Relaxed structures from a DFT study of SiH3(OH) adsorbed on α-cristobalite SiO2(101) with 4.9 single silanols per nm²

They can include metastable forms and reference structures, such as a clean host or a free molecule. Learned potentials proposed many of the starting structures, and made any amorphous part.

A slab (H20O65Si33), relaxed in r2SCAN+rVV10 with the first 40 atoms held:
118
Lattice="12.8567 0 0 -2.0524 12.6918 0 0 0 29" pbc="T T F"
H 7.08 2.814 5
H 3.353 5.987 5
H -0.375 9.16 5
H 8.755 12.333 5
H 1.73 0.184 5.474
H 10.859 3.357 5.474
H 7.132 6.53 5.474
H 3.405 9.703 5.474
O 5.86 1.102 6.332
O 2.133 4.275 6.332
O 11.262 7.448 6.332
O 7.535 10.621 6.332
Si 6.589 2.542 6.355
Si 2.862 5.715 6.355
Si -0.866 8.888 6.355
Si 8.264 12.061 6.355
Si 2.254 0.294 6.843
O 9.267 0.518 6.773
Si 11.383 3.467 6.843
O 5.539 3.691 6.773
Si 7.656 6.64 6.843
O 1.812 6.864 6.773
Si 3.929 9.813 6.843
O 10.941 10.037 6.773
O 0 2.816 6.898
O 9.129 5.989 6.898
O 5.402 9.162 6.898
O 1.675 12.335 6.898
Si 5.232 0.017 7.345
O 2.383 1.84 7.29
Si 1.505 3.19 7.345
O 11.512 5.013 7.29
Si 10.634 6.363 7.345
O 7.785 8.186 7.29
Si 6.907 9.536 7.345
O 4.058 11.358 7.29
O 7.806 2.577 7.414
O 4.078 5.75 7.414
O 0.351 8.923 7.414
O 9.48 12.096 7.414
Si 9.109 1.721 7.848
Si 1.649 8.064 7.849
O 10.408 2.679 7.862
Si 5.378 4.891 7.852
O 6.678 5.85 7.864
O 2.953 9.017 7.866
Si 10.777 11.237 7.853
O -0.774 12.189 7.864
O 5.262 0.627 8.839
O 1.539 3.834 8.822
O 10.671 7.015 8.818
O 6.892 10.173 8.831
O 8.941 1.148 9.345
O 1.442 7.475 9.341
O 10.554 10.668 9.348
O 5.194 4.314 9.35
O 0.131 2.133 10.232
O 9.187 5.36 10.204
Si 4.61 0.394 10.295
Si 0.882 3.566 10.266
Si 9.991 6.764 10.252
O 5.463 8.544 10.307
Si 6.258 9.962 10.298
O 1.738 11.688 10.287
O 3.603 1.621 10.609
O -0.158 4.754 10.605
O 8.981 7.973 10.589
O 5.26 11.168 10.679
Si 9.432 1.389 10.87
Si 5.681 4.521 10.882
Si 1.918 7.668 10.873
Si 11.065 10.845 10.875
O -0.323 10.204 11.039
O 10.896 0.763 11.122
O 7.155 3.918 11.123
O 3.391 7.046 11.101
O 9.566 2.962 11.219
O 5.792 6.093 11.247
Si 8.7 4.315 11.349
O 2.053 9.228 11.264
O -1.652 12.404 11.277
O 5.756 0.411 11.432
Si 12.448 1.106 11.374
O 2.044 3.604 11.391
O 11.147 6.752 11.384
Si 4.926 7.444 11.364
O 7.447 9.961 11.39
Si 1.205 10.604 11.371
Si -0.395 5.882 11.744
O 8.366 0.659 11.823
Si 3.367 2.743 11.751
O 4.634 3.745 11.84
O 0.877 6.88 11.831
Si 8.751 9.081 11.75
O 10.034 10.062 11.846
Si 5.074 12.318 11.823
O -0.18 1.804 12.831
O 8.921 5.009 12.809
O 5.051 8.06 12.883
O 1.399 11.232 12.855
H 0.72 1.75 13.179
O 3.015 2.031 13.174
H 9.82 4.956 13.161
O -0.744 5.165 13.164
H 5.949 8.248 13.192
O 8.388 8.34 13.153
H -0.392 4.279 13.309
H 8.712 7.44 13.277
O 5.018 11.727 13.316
H 3.468 1.208 13.384
H 1.966 10.694 13.435
H 4.333 11.103 13.6
H 3.834 9.057 13.685
O 3.31 9.694 14.22
Si 3.197 9.33 15.842
H 2.48 8.049 16.034
H 4.548 9.239 16.444
H 2.434 10.448 16.434

A slab (H20O65Si33), relaxed in r2SCAN+rVV10 with the first 40 atoms held:
118
Lattice="12.8567 0 0 -2.0524 12.6918 0 0 0 29" pbc="T T F"
H 7.08 2.814 5
H 3.353 5.987 5
H -0.375 9.16 5
H 8.755 12.333 5
H 1.73 0.184 5.474
H 10.859 3.357 5.474
H 7.132 6.53 5.474
H 3.405 9.703 5.474
O 5.86 1.102 6.332
O 2.133 4.275 6.332
O 11.262 7.448 6.332
O 7.535 10.621 6.332
Si 6.589 2.542 6.355
Si 2.862 5.715 6.355
Si -0.866 8.888 6.355
Si 8.264 12.061 6.355
Si 2.254 0.294 6.843
O 9.267 0.518 6.773
Si 11.383 3.467 6.843
O 5.539 3.691 6.773
Si 7.656 6.64 6.843
O 1.812 6.864 6.773
Si 3.929 9.813 6.843
O 10.941 10.037 6.773
O 0 2.816 6.898
O 9.129 5.989 6.898
O 5.402 9.162 6.898
O 1.675 12.335 6.898
Si 5.232 0.017 7.345
O 2.383 1.84 7.29
Si 1.505 3.19 7.345
O 11.512 5.013 7.29
Si 10.634 6.363 7.345
O 7.785 8.186 7.29
Si 6.907 9.536 7.345
O 4.058 11.358 7.29
O 7.806 2.577 7.414
O 4.078 5.75 7.414
O 0.351 8.923 7.414
O 9.48 12.096 7.414
Si 9.109 1.721 7.848
Si 1.649 8.064 7.849
O 10.408 2.679 7.862
Si 5.378 4.891 7.852
O 6.678 5.85 7.864
O 2.953 9.017 7.866
Si 10.777 11.237 7.853
O -0.774 12.189 7.864
O 5.261 0.627 8.839
O 1.539 3.834 8.822
O 10.671 7.015 8.818
O 6.892 10.173 8.831
O 8.941 1.148 9.345
O 1.442 7.475 9.341
O 10.554 10.668 9.348
O 5.194 4.314 9.35
O 0.131 2.133 10.232
O 9.187 5.361 10.204
Si 4.61 0.394 10.295
Si 0.882 3.566 10.265
Si 9.991 6.764 10.252
O 5.463 8.544 10.307
Si 6.258 9.962 10.298
O 1.737 11.688 10.288
O 3.603 1.621 10.609
O -0.158 4.754 10.605
O 8.981 7.973 10.589
O 5.26 11.169 10.678
Si 9.432 1.39 10.87
Si 5.681 4.521 10.882
Si 1.917 7.668 10.874
Si 11.065 10.845 10.875
O -0.323 10.204 11.039
O 10.897 0.763 11.122
O 7.155 3.918 11.123
O 3.391 7.046 11.101
O 9.566 2.962 11.218
O 5.792 6.094 11.247
Si 8.7 4.315 11.349
O 2.053 9.228 11.264
O -1.652 12.404 11.277
O 5.757 0.411 11.432
Si 12.448 1.106 11.374
O 2.044 3.604 11.391
O 11.147 6.752 11.384
Si 4.926 7.444 11.364
O 7.447 9.961 11.39
Si 1.205 10.604 11.371
Si -0.395 5.882 11.744
O 8.366 0.66 11.823
Si 3.367 2.743 11.751
O 4.634 3.746 11.84
O 0.877 6.88 11.831
Si 8.751 9.081 11.75
O 10.034 10.062 11.846
Si 5.074 12.319 11.823
O -0.18 1.805 12.83
O 8.921 5.009 12.809
O 5.05 8.06 12.884
O 1.398 11.232 12.855
H 0.72 1.75 13.179
O 3.015 2.031 13.174
H 9.821 4.956 13.16
O -0.743 5.164 13.164
H 5.948 8.248 13.192
O 8.388 8.34 13.153
H -0.392 4.279 13.309
H 8.712 7.44 13.277
O 5.018 11.728 13.315
H 3.468 1.208 13.384
H 1.966 10.694 13.435
H 4.334 11.102 13.598
H 3.834 9.056 13.689
O 3.313 9.697 14.222
Si 3.213 9.353 15.849
H 2.488 8.08 16.064
H 4.568 9.259 16.439
H 2.464 10.483 16.436

A slab (H20O65Si33), relaxed in r2SCAN+rVV10 with the first 40 atoms held:
118
Lattice="12.8567 0 0 -2.0524 12.6918 0 0 0 29" pbc="T T F"
H 7.08 2.814 5
H 3.353 5.987 5
H -0.375 9.16 5
H 8.755 12.333 5
H 1.73 0.184 5.474
H 10.859 3.357 5.474
H 7.132 6.53 5.474
H 3.405 9.703 5.474
O 5.86 1.102 6.332
O 2.133 4.275 6.332
O 11.262 7.448 6.332
O 7.535 10.621 6.332
Si 6.589 2.542 6.355
Si 2.862 5.715 6.355
Si -0.866 8.888 6.355
Si 8.264 12.061 6.355
Si 2.254 0.294 6.843
O 9.267 0.518 6.773
Si 11.383 3.467 6.843
O 5.539 3.691 6.773
Si 7.656 6.64 6.843
O 1.812 6.864 6.773
Si 3.929 9.813 6.843
O 10.941 10.037 6.773
O 0 2.816 6.898
O 9.129 5.989 6.898
O 5.402 9.162 6.898
O 1.675 12.335 6.898
Si 5.232 0.017 7.345
O 2.383 1.84 7.29
Si 1.505 3.19 7.345
O 11.512 5.013 7.29
Si 10.634 6.363 7.345
O 7.785 8.186 7.29
Si 6.907 9.536 7.345
O 4.058 11.358 7.29
O 7.806 2.577 7.414
O 4.078 5.75 7.414
O 0.351 8.923 7.414
O 9.48 12.096 7.414
Si 1.643 8.062 7.848
Si 9.107 1.721 7.853
O 10.408 2.676 7.863
Si 5.377 4.892 7.856
O 6.679 5.848 7.863
O 2.954 9.011 7.867
Si 10.783 11.239 7.85
O -0.774 12.195 7.864
O 5.268 0.652 8.828
O 1.541 3.84 8.818
O 10.657 7.016 8.82
O 6.912 10.134 8.846
O 1.37 7.48 9.326
O 8.933 1.157 9.358
O 5.195 4.322 9.357
O 10.61 10.666 9.352
O 0.102 2.151 10.211
O 9.206 5.346 10.22
O 1.821 11.639 10.245
Si 4.619 0.384 10.277
Si 0.876 3.573 10.257
Si 10.005 6.753 10.264
Si 6.285 9.932 10.317
O 5.5 8.524 10.401
O 3.575 1.571 10.616
O -0.158 4.761 10.602
O 8.99 7.957 10.634
O 5.299 11.164 10.647
Si 1.925 7.636 10.837
Si 9.423 1.378 10.887
Si 5.666 4.52 10.897
O 3.386 6.968 10.91
Si -1.733 10.881 10.875
O 10.893 0.76 11.13
O 7.148 3.922 11.127
O -0.267 10.262 11.11
O 2.088 9.192 11.24
O 9.54 2.946 11.263
O 5.762 6.076 11.31
O -1.631 12.444 11.258
O 5.773 0.426 11.409
Si 12.443 1.128 11.363
O 2.037 3.583 11.382
Si 8.689 4.313 11.366
O 11.168 6.762 11.385
Si 4.858 7.417 11.406
O 7.486 9.974 11.41
Si 1.291 10.589 11.369
Si 3.351 2.712 11.746
Si -0.379 5.885 11.749
Si 8.812 9.114 11.745
O 8.376 0.612 11.848
O 4.631 3.695 11.831
O 0.903 6.865 11.832
O 10.079 10.1 11.833
Si 5.061 12.294 11.79
O -0.183 1.826 12.819
O 8.906 5.027 12.819
O 1.518 11.247 12.841
O 4.719 7.958 12.911
H 0.724 1.786 13.156
O 2.982 2.01 13.17
H 9.809 4.99 13.164
O -0.744 5.165 13.163
O 8.556 8.437 13.219
H 2.411 11.172 13.203
O 4.751 11.618 13.229
H -0.385 4.283 13.316
H 8.62 7.475 13.275
H 3.4 1.166 13.37
H 5.348 8.541 13.365
H 5.401 10.998 13.601
H 7.225 9.239 14.04
O 6.382 9.597 14.396
Si 6.152 9.436 16.039
H 4.808 9.99 16.299
H 6.217 8.008 16.428
H 7.185 10.198 16.778

A slab (H20O65Si33), relaxed in r2SCAN+rVV10 with the first 40 atoms held:
118
Lattice="12.8567 0 0 -2.0524 12.6918 0 0 0 29" pbc="T T F"
H 7.08 2.814 5
H 3.353 5.987 5
H -0.375 9.16 5
H 8.755 12.333 5
H 1.73 0.184 5.474
H 10.859 3.357 5.474
H 7.132 6.53 5.474
H 3.405 9.703 5.474
O 5.86 1.102 6.332
O 2.133 4.275 6.332
O 11.262 7.448 6.332
O 7.535 10.621 6.332
Si 6.589 2.542 6.355
Si 2.862 5.715 6.355
Si -0.866 8.888 6.355
Si 8.264 12.061 6.355
Si 2.254 0.294 6.843
O 9.267 0.518 6.773
Si 11.383 3.467 6.843
O 5.539 3.691 6.773
Si 7.656 6.64 6.843
O 1.812 6.864 6.773
Si 3.929 9.813 6.843
O 10.941 10.037 6.773
O 0 2.816 6.898
O 9.129 5.989 6.898
O 5.402 9.162 6.898
O 1.675 12.335 6.898
Si 5.232 0.017 7.345
O 2.383 1.84 7.29
Si 1.505 3.19 7.345
O 11.512 5.013 7.29
Si 10.634 6.363 7.345
O 7.785 8.186 7.29
Si 6.907 9.536 7.345
O 4.058 11.358 7.29
O 7.806 2.577 7.414
O 4.078 5.75 7.414
O 0.351 8.923 7.414
O 9.48 12.096 7.414
Si 9.108 1.719 7.852
O 10.408 2.677 7.864
Si 5.378 4.893 7.854
O 6.68 5.848 7.863
Si 1.65 8.064 7.853
O 2.952 9.02 7.863
Si 10.776 11.236 7.851
O -0.774 12.189 7.865
O 5.234 0.634 8.841
O 1.525 3.838 8.819
O 10.66 7.009 8.821
O 6.935 10.182 8.82
O 10.548 10.657 9.34
O 8.933 1.148 9.353
O 5.196 4.33 9.359
O 1.46 7.487 9.351
O 0.094 2.156 10.238
O 9.197 5.347 10.229
O 5.454 8.528 10.218
Si 4.586 0.418 10.302
Si 0.856 3.586 10.259
Si 9.982 6.763 10.258
Si 6.252 9.938 10.254
O 1.731 11.705 10.323
O 3.598 1.649 10.649
O -0.178 4.783 10.59
O 8.961 7.967 10.589
O 5.241 11.152 10.582
Si 9.407 1.367 10.888
Si 5.668 4.555 10.894
Si 1.924 7.701 10.889
Si 11.043 10.849 10.87
O 3.4 7.099 11.139
O -0.353 10.199 11.057
O 10.878 0.765 11.153
O 7.136 3.942 11.154
O -1.671 12.412 11.247
O 9.513 2.934 11.261
O 5.786 6.124 11.264
O 2.031 9.264 11.269
O 5.756 0.418 11.424
Si 12.435 1.114 11.377
O 2.018 3.63 11.38
Si 8.686 4.314 11.376
O 11.138 6.777 11.391
Si 4.942 7.496 11.366
O 7.404 9.945 11.389
Si 1.166 10.624 11.398
Si -0.399 5.908 11.738
Si 8.725 9.082 11.743
O 8.348 0.587 11.827
Si 3.342 2.789 11.776
O 0.876 6.898 11.829
O 9.992 10.081 11.835
Si 5.045 12.258 11.751
O 4.616 3.785 11.851
O -0.166 1.789 12.839
O 8.926 5.004 12.835
O 5.164 8.208 12.819
O 1.218 11.224 12.899
H 0.751 1.768 13.149
O 2.96 2.144 13.21
H 9.839 4.972 13.158
O -0.753 5.183 13.155
H 6.071 8.181 13.157
O 8.373 8.347 13.153
H 4.914 10.564 13.212
O 4.824 11.524 13.183
H 2.005 11.684 13.22
H -0.36 4.319 13.32
H 8.724 7.459 13.289
H 3.559 1.519 13.657
H 6.703 1.54 14.125
O 4.543 0.376 14.64
Si 5.988 0.948 15.269
H 1.88 12.662 15.263
H 4.695 12.555 15.923
H 5.676 1.993 16.274
